Relaxed structures: Cm AlGa3N4(010) [wurtzite (11-20)] on P-4m2 InGaP2(100) [zincblende (110)]

2 cells of AlGa3N4(010) on 5 of InGaP2(100), with [001] along [001]; the film is strained by +4.3% and −3.0% in the plane and −0.5% along its normal. The learned potential PET-MAD placed the film on the substrate, for up to three pairs of terminations. DFT then relaxed up to 6 Å on each side of the interface, with the rest of the substrate held and the rest of the film rigid, and the same atoms of each slab alone.

The strained slab of Cm AlGa3N4(010) [wurtzite (11-20)] alone (24 Al, 72 Ga and 96 N atoms), relaxed in r2SCAN+rVV10:
192
Lattice="0 5.7092 0 -19.9233 0 0 0 0 30.72" pbc="T T F"
N -15.899 0.237 6.677
N -10.846 0.214 6.716
N -5.937 0.237 6.677
N -0.884 0.214 6.716
N -18.373 4.084 6.75
N -13.404 4.053 6.791
N -8.411 4.084 6.751
N -3.442 4.053 6.791
Ga -14.092 0.058 6.931
Ga -4.131 0.058 6.931
Ga -16.561 4.224 6.923
Ga -11.589 4.242 6.921
Ga -6.599 4.224 6.923
Ga -1.628 4.242 6.921
Al -19.051 0.033 6.956
Al -9.089 0.033 6.956
Ga -16.476 1.208 8.227
Ga -11.481 1.198 8.225
Ga -6.515 1.208 8.227
Ga -1.52 1.198 8.225
Ga -18.955 3.053 8.245
Ga -8.994 3.053 8.245
N -18.413 1.163 8.299
N -13.414 1.248 8.28
N -8.452 1.163 8.3
N -3.453 1.248 8.28
N -15.855 3.056 8.273
Al -13.972 3.069 8.258
N -10.916 3.055 8.273
N -5.893 3.056 8.273
Al -4.01 3.069 8.258
N -0.954 3.055 8.273
N -15.909 0.213 9.846
N -5.947 0.213 9.846
Al -18.962 0.214 9.883
Ga -13.977 0.213 9.877
N -10.889 0.205 9.852
Al -9.001 0.214 9.883
Ga -4.016 0.213 9.877
N -0.927 0.205 9.852
Ga -16.468 4.041 9.875
N -13.447 4.011 9.871
Ga -11.501 4.045 9.872
Ga -6.507 4.041 9.875
N -3.485 4.011 9.871
Ga -1.54 4.045 9.872
N -18.405 4.082 9.864
N -8.443 4.082 9.864
N -18.424 1.166 11.435
Ga -16.48 1.184 11.422
N -13.42 1.238 11.432
Ga -11.483 1.176 11.423
N -8.463 1.166 11.435
Ga -6.519 1.184 11.422
N -3.458 1.238 11.432
Ga -1.521 1.176 11.423
N -15.864 3.048 11.429
N -5.902 3.048 11.429
Ga -18.96 3.072 11.428
Al -13.978 3.074 11.432
N -10.927 3.051 11.43
Ga -8.998 3.072 11.428
Al -4.016 3.074 11.432
N -0.965 3.051 11.43
Al -18.958 0.224 12.999
N -15.912 0.198 12.998
Ga -13.979 0.22 12.999
N -10.883 0.192 12.998
Al -8.997 0.224 12.999
N -5.95 0.198 12.998
Ga -4.018 0.22 12.999
N -0.921 0.192 12.998
Ga -16.469 4.03 12.998
N -13.443 4.019 12.999
Ga -11.499 4.04 12.998
Ga -6.507 4.03 12.998
N -3.481 4.019 12.999
Ga -1.538 4.04 12.998
N -18.407 4.092 12.999
N -8.446 4.092 12.999
N -18.424 1.164 14.572
Ga -16.48 1.186 14.571
N -13.427 1.237 14.572
Ga -11.488 1.175 14.571
N -8.462 1.164 14.572
Ga -6.518 1.186 14.571
N -3.465 1.237 14.572
Ga -1.526 1.175 14.571
N -15.864 3.047 14.571
N -5.902 3.047 14.571
Ga -18.96 3.074 14.572
Al -13.978 3.078 14.572
N -10.931 3.053 14.571
Ga -8.999 3.074 14.572
Al -4.016 3.078 14.572
N -0.969 3.053 14.571
Al -18.958 0.224 16.145
N -15.912 0.198 16.145
Ga -13.979 0.22 16.145
N -10.883 0.192 16.145
Al -8.997 0.224 16.145
N -5.95 0.198 16.145
Ga -4.018 0.22 16.145
N -0.921 0.192 16.145
Ga -16.469 4.03 16.144
N -13.443 4.019 16.145
Ga -11.499 4.04 16.144
Ga -6.507 4.03 16.144
N -3.481 4.019 16.145
Ga -1.538 4.04 16.144
N -18.407 4.092 16.146
N -8.446 4.092 16.146
N -18.424 1.164 17.718
Ga -16.48 1.186 17.718
N -13.427 1.237 17.719
Ga -11.488 1.175 17.718
N -8.462 1.164 17.718
Ga -6.518 1.186 17.718
N -3.465 1.237 17.719
Ga -1.526 1.175 17.718
N -15.864 3.047 17.718
N -5.902 3.047 17.718
Ga -18.96 3.074 17.718
Al -13.978 3.078 17.718
N -10.931 3.053 17.718
Ga -8.999 3.074 17.718
Al -4.016 3.078 17.718
N -0.969 3.053 17.718
Al -18.958 0.224 19.291
N -15.912 0.198 19.291
Ga -13.979 0.22 19.292
N -10.883 0.192 19.291
Al -8.997 0.224 19.291
N -5.95 0.198 19.291
Ga -4.018 0.22 19.292
N -0.921 0.192 19.291
Ga -16.469 4.03 19.291
N -13.443 4.019 19.291
Ga -11.499 4.04 19.291
Ga -6.507 4.03 19.291
N -3.481 4.019 19.291
Ga -1.538 4.04 19.291
N -18.407 4.092 19.292
N -8.446 4.092 19.292
Ga -16.483 1.193 20.841
Ga -11.49 1.187 20.836
Ga -6.522 1.193 20.841
Ga -1.529 1.187 20.836
Ga -18.961 3.069 20.839
Al -13.982 3.073 20.836
Ga -8.999 3.069 20.839
Al -4.021 3.073 20.836
N -18.431 1.157 20.856
N -13.429 1.231 20.86
N -8.469 1.157 20.856
N -3.467 1.231 20.86
N -15.871 3.063 20.871
N -10.934 3.07 20.877
N -5.909 3.063 20.871
N -0.973 3.07 20.877
N -15.903 0.205 22.446
N -10.875 0.207 22.447
N -5.942 0.205 22.446
N -0.913 0.207 22.447
N -13.437 4.021 22.425
N -3.475 4.021 22.425
N -18.402 4.101 22.441
N -8.441 4.101 22.441
Al -18.953 0.212 22.459
Ga -13.978 0.202 22.476
Al -8.992 0.212 22.459
Ga -4.016 0.202 22.476
Ga -16.467 4.058 22.492
Ga -11.501 4.067 22.491
Ga -6.506 4.058 22.492
Ga -1.539 4.067 22.491
Ga -16.572 1.399 23.784
Ga -11.588 1.381 23.779
Ga -6.61 1.399 23.784
Ga -1.626 1.381 23.779
Ga -19.074 2.899 23.775
Al -14.077 2.89 23.756
Ga -9.113 2.899 23.775
Al -4.116 2.89 23.756
N -18.384 1.188 23.936
N -8.422 1.188 23.936
N -13.395 1.234 23.973
N -3.433 1.234 23.973
N -15.831 3.075 24.004
N -10.916 3.095 24.039
N -5.869 3.075 24.004
N -0.955 3.095 24.039

The interface (24 Al, 102 Ga, 30 In, 96 N and 60 P atoms), relaxed in r2SCAN+rVV10:
312
Lattice="0 5.7092 0 -19.9233 0 0 0 0 56" pbc="T T F"
P -15.943 1.449 7.322
P -11.959 1.449 7.322
P -7.974 1.449 7.322
P -3.989 1.449 7.322
P -0.005 1.449 7.322
Ga -17.934 2.497 8.017
Ga -13.95 2.497 8.017
Ga -9.965 2.497 8.017
Ga -5.981 2.497 8.017
Ga -1.996 2.497 8.017
In -15.937 0.016 9.459
In -11.952 0.016 9.459
In -7.968 0.016 9.459
In -3.983 0.016 9.459
In 0.002 0.016 9.459
P -17.931 4.179 9.634
P -13.946 4.179 9.634
P -9.962 4.179 9.634
P -5.977 4.179 9.634
P -1.992 4.179 9.634
P -15.937 1.523 11.543
P -11.952 1.523 11.543
P -7.968 1.523 11.543
P -3.983 1.523 11.543
P 0.002 1.523 11.543
Ga -17.929 2.837 11.607
Ga -13.944 2.837 11.607
Ga -9.959 2.837 11.607
Ga -5.975 2.837 11.607
Ga -1.99 2.837 11.607
In -15.939 0 13.566
In -11.954 0 13.566
In -7.969 0 13.566
In -3.985 0 13.566
In 0 0 13.566
P -17.931 4.161 13.566
P -13.946 4.161 13.566
P -9.962 4.161 13.566
P -5.977 4.161 13.566
P -1.992 4.161 13.566
P -15.939 1.548 15.558
P -11.954 1.548 15.558
P -7.969 1.548 15.558
P -3.985 1.548 15.558
P 0 1.548 15.558
Ga -17.931 2.855 15.558
Ga -13.946 2.855 15.558
Ga -9.962 2.855 15.558
Ga -5.977 2.855 15.558
Ga -1.992 2.855 15.558
In -15.939 0 17.55
In -11.954 0 17.55
In -7.969 0 17.55
In -3.985 0 17.55
In 0 0 17.55
P -17.931 4.161 17.55
P -13.946 4.161 17.55
P -9.962 4.161 17.55
P -5.977 4.161 17.55
P -1.992 4.161 17.55
P -15.939 1.548 19.543
P -11.954 1.548 19.543
P -7.969 1.548 19.543
P -3.985 1.548 19.543
P 0 1.548 19.543
Ga -17.931 2.855 19.543
Ga -13.946 2.855 19.543
Ga -9.962 2.855 19.543
Ga -5.977 2.855 19.543
Ga -1.992 2.855 19.543
In -15.939 0 21.535
In -11.954 0 21.535
In -7.969 0 21.535
In -3.985 0 21.535
In 0 0 21.535
P -17.931 4.161 21.535
P -13.946 4.161 21.535
P -9.962 4.161 21.535
P -5.977 4.161 21.535
P -1.992 4.161 21.535
P -15.939 1.548 23.527
P -11.954 1.548 23.527
P -7.969 1.548 23.527
P -3.985 1.548 23.527
P 0 1.548 23.527
Ga -17.931 2.855 23.527
Ga -13.946 2.855 23.527
Ga -9.962 2.855 23.527
Ga -5.977 2.855 23.527
Ga -1.992 2.855 23.527
P -9.965 4.17 25.448
P -5.982 4.164 25.467
P -1.967 4.19 25.486
In -11.985 5.659 25.502
In -7.984 5.707 25.506
In -3.984 5.703 25.532
In -19.902 0.048 25.565
In -15.922 0.037 25.551
P -13.985 4.131 25.588
P -17.908 4.194 25.573
Ga -6.04 2.741 27.347
P -11.941 1.529 27.439
Ga -9.986 2.813 27.367
P -8.026 1.456 27.513
P -3.96 1.568 27.519
P -19.867 1.707 27.535
Ga -2.007 2.955 27.493
P -15.933 1.556 27.612
Ga -13.882 2.803 27.605
Ga -17.877 2.964 27.616
P -6.074 3.958 29.292
P -10.276 4.098 29.287
P -2.039 4.345 29.394
In -4.427 0.014 29.451
In -0.154 0.151 29.457
In -8.093 5.423 29.509
In -15.633 0.048 29.62
In -11.751 0.369 29.67
P -17.902 4.282 29.739
P -14.181 3.625 29.909
N -17.77 3.219 31.198
N -13.067 3.233 31.241
N -5.46 1.094 31.341
Ga -10.992 3.137 31.293
Ga -1.283 3.107 31.311
Ga -13.484 1.173 31.361
Ga -8.668 1.198 31.428
N -0.455 1.29 31.391
Al -6.178 2.904 31.428
Al -15.878 2.98 31.433
N -15.473 1.18 31.47
N -10.63 1.273 31.476
Ga -18.528 1.461 31.577
N -7.964 2.912 31.623
N -3.088 2.967 31.636
Ga -3.706 1.313 31.864
Ga -6.182 0.13 32.905
Al -1.072 0.246 32.929
N -17.924 0.29 32.935
Ga -18.514 4.144 32.915
N -10.585 4.135 32.932
N -0.496 4.127 32.851
Ga -15.983 0.199 33.011
N -8.08 0.158 33.046
N -12.986 0.254 33.013
Al -11.085 0.274 32.979
N -15.498 4.009 32.969
Ga -8.613 4.005 32.97
N -5.58 3.97 32.961
Ga -3.671 4.034 33.043
Ga -13.53 4.112 32.951
N -2.926 0.127 33.077
N -5.538 1.215 34.5
N -0.546 1.191 34.514
N -17.921 3.107 34.461
Al -16.024 3.087 34.545
N -13.015 3.095 34.513
Ga -11.067 3.098 34.515
Al -6.148 3.058 34.533
Ga -1.109 3.107 34.49
Ga -18.544 1.24 34.563
Ga -13.55 1.223 34.566
N -10.565 1.194 34.566
Ga -8.611 1.196 34.558
Ga -3.61 1.194 34.626
N -15.499 1.252 34.566
N -8.02 3.051 34.608
N -3.018 3.057 34.61
N -17.974 0.23 36.098
Ga -16.041 0.235 36.129
N -12.971 0.222 36.124
Al -11.077 0.246 36.119
N -8.034 0.211 36.139
Ga -6.115 0.226 36.098
N -2.979 0.2 36.143
Al -1.102 0.242 36.103
N -15.524 4.037 36.109
N -5.562 4.026 36.101
Ga -18.532 4.059 36.098
Ga -13.562 4.067 36.108
N -10.543 4.116 36.108
Ga -8.598 4.055 36.127
Ga -3.63 4.057 36.131
N -0.534 4.11 36.079
Ga -18.557 1.209 37.682
Ga -13.565 1.198 37.682
N -10.539 1.188 37.683
Ga -8.595 1.209 37.682
Ga -3.603 1.198 37.682
N -0.578 1.188 37.683
N -15.504 1.26 37.684
N -5.542 1.26 37.684
N -17.941 3.07 37.682
Al -16.055 3.102 37.683
N -13.008 3.076 37.682
Ga -11.076 3.097 37.683
N -7.979 3.07 37.682
Al -6.093 3.102 37.683
N -3.046 3.076 37.682
Ga -1.114 3.097 37.683
N -17.988 0.221 39.256
Ga -16.056 0.243 39.256
N -12.96 0.215 39.255
Al -11.074 0.247 39.256
N -8.027 0.221 39.256
Ga -6.095 0.243 39.256
N -2.998 0.215 39.255
Al -1.112 0.247 39.256
N -15.52 4.042 39.256
N -5.559 4.042 39.256
Ga -18.546 4.053 39.255
Ga -13.576 4.063 39.255
N -10.523 4.115 39.257
Ga -8.584 4.053 39.255
Ga -3.615 4.063 39.255
N -0.561 4.115 39.257
Ga -18.557 1.209 40.828
Ga -13.565 1.198 40.829
N -10.539 1.188 40.829
Ga -8.595 1.209 40.828
Ga -3.603 1.198 40.829
N -0.578 1.188 40.829
N -15.504 1.26 40.83
N -5.542 1.26 40.83
N -17.941 3.07 40.829
Al -16.055 3.102 40.829
N -13.008 3.076 40.829
Ga -11.076 3.097 40.83
N -7.979 3.07 40.829
Al -6.093 3.102 40.829
N -3.046 3.076 40.829
Ga -1.114 3.097 40.83
N -17.988 0.221 42.402
Ga -16.056 0.243 42.403
N -12.96 0.215 42.402
Al -11.074 0.247 42.402
N -8.027 0.221 42.402
Ga -6.095 0.243 42.403
N -2.998 0.215 42.402
Al -1.112 0.247 42.402
N -15.52 4.042 42.402
N -5.559 4.042 42.402
Ga -18.546 4.053 42.402
Ga -13.576 4.063 42.402
N -10.523 4.115 42.403
Ga -8.584 4.053 42.402
Ga -3.615 4.063 42.402
N -0.561 4.115 42.403
Ga -18.557 1.209 43.975
Ga -13.565 1.198 43.975
N -10.539 1.188 43.976
Ga -8.595 1.209 43.975
Ga -3.603 1.198 43.975
N -0.578 1.188 43.976
N -15.504 1.26 43.976
N -5.542 1.26 43.976
N -17.941 3.07 43.975
Al -16.055 3.102 43.975
N -13.008 3.076 43.975
Ga -11.076 3.097 43.976
N -7.979 3.07 43.975
Al -6.093 3.102 43.975
N -3.046 3.076 43.975
Ga -1.114 3.097 43.976
Ga -16.057 0.237 45.523
Al -11.079 0.241 45.521
Ga -6.095 0.237 45.523
Al -1.117 0.241 45.521
N -15.527 4.035 45.54
N -5.566 4.035 45.54
Ga -18.548 4.065 45.52
Ga -13.58 4.071 45.525
N -10.525 4.108 45.544
Ga -8.586 4.065 45.52
Ga -3.618 4.071 45.525
N -0.563 4.108 45.544
N -17.992 0.238 45.561
N -12.967 0.232 45.555
N -8.03 0.238 45.561
N -3.006 0.232 45.555
N -10.533 1.19 47.109
N -0.572 1.19 47.109
N -15.498 1.269 47.125
N -5.537 1.269 47.125
N -17.933 3.085 47.131
Al -16.049 3.09 47.143
N -12.999 3.083 47.13
N -7.971 3.085 47.131
Al -6.088 3.09 47.143
N -3.038 3.083 47.13
Ga -18.559 1.236 47.175
Ga -13.564 1.227 47.176
Ga -8.597 1.236 47.175
Ga -3.602 1.227 47.176
Ga -11.074 3.08 47.16
Ga -1.112 3.08 47.16
Al -11.174 0.059 48.44
Al -1.212 0.059 48.44
Ga -16.171 0.067 48.459
Ga -6.209 0.067 48.459
Ga -18.646 4.259 48.463
Ga -13.668 4.277 48.468
Ga -8.684 4.259 48.463
Ga -3.707 4.277 48.468
N -15.48 4.066 48.62
N -5.518 4.066 48.62
N -12.927 0.244 48.688
N -2.965 0.244 48.688
N -17.974 0.263 48.724
N -8.012 0.263 48.724
N -10.491 4.112 48.657
N -0.529 4.112 48.657
